Relaxed point defects in Zr2TiN (Immm)

Each is one defect in a periodic cell, named by the atoms that it adds and removes. Nearby atoms may have rearranged, and its site needn't be the most stable one. Unless it was free, the lattice is the bulk crystal's, which may come from another functional.

One interstitial Si atom (N16SiTi16Zr32), relaxed in r2SCAN with the lattice free:
65
Lattice="6.6497 8.1936 0 6.6497 -8.1936 0 -6.6497 0 -10.1048" pbc="T T T"
N 0.002 -2.046 -10.079
Zr 4.939 -2.046 -8.672
Zr 1.715 6.147 -8.672
Zr 1.674 -6.102 -8.589
Zr -1.67 -2.046 -8.57
Zr 1.674 -2.046 -8.57
Zr -1.67 2.01 -8.589
Zr 1.674 2.01 -8.589
Zr 4.98 2.091 -8.589
Si 6.652 -2.046 -6.814
Zr 0.002 -4.114 -6.57
Zr 3.342 -4.08 -6.562
Zr -3.338 -0.012 -6.562
Zr 0.002 0.021 -6.57
Zr 3.343 -0.012 -6.562
Zr 3.311 4.113 -6.562
Zr 6.652 0.376 -6.49
Zr 0.002 3.725 -6.49
Ti 4.914 -6.184 -4.95
Ti 1.74 -6.103 -4.95
N 1.675 -4.077 -5.046
N 4.991 -4.14 -4.984
Ti 1.654 -2.046 -5.028
Ti 5.059 -2.046 -5.002
Ti 8.244 -2.046 -5.002
N -1.671 -0.015 -5.046
N 1.675 -0.015 -5.046
N 4.991 0.047 -4.984
N 8.313 0.047 -4.984
Ti 1.74 2.01 -4.95
Ti 4.914 2.091 -4.95
N 1.663 4.054 -4.984
N 4.979 4.116 -5.046
Ti 5 6.147 -5.028
Zr 3.332 -4.06 -3.477
Zr 0.002 0.002 -3.505
Zr 3.332 -0.033 -3.477
Zr 9.972 -0.033 -3.477
Zr 3.322 4.134 -3.477
Zr 6.652 4.099 -3.505
Zr 6.652 -4.13 -3.437
Zr 6.652 0.037 -3.437
Zr 1.67 -2.046 -1.573
Zr 4.984 6.147 -1.573
Zr 4.996 -6.162 -1.542
Zr 5.01 -2.046 -1.536
Zr 8.294 -2.046 -1.536
Zr 1.658 2.031 -1.542
Zr 4.996 2.07 -1.542
Zr 8.308 2.07 -1.542
N 6.652 -6.136 -0.002
Ti 3.345 -4.103 -0.041
Ti 6.652 -4.094 -0.018
N 3.356 -2.046 -0.042
N 9.948 -2.046 -0.042
Ti 0.002 0.017 -0.025
Ti 3.345 0.01 -0.041
Ti 6.652 0.001 -0.018
Ti 9.959 0.01 -0.04
N 6.652 2.043 -0.001
N 3.327 2.051 -0.015
N 9.977 2.051 -0.015
Ti 3.309 4.091 -0.04
Ti 6.652 4.084 -0.025
N 6.652 6.147 -0.047
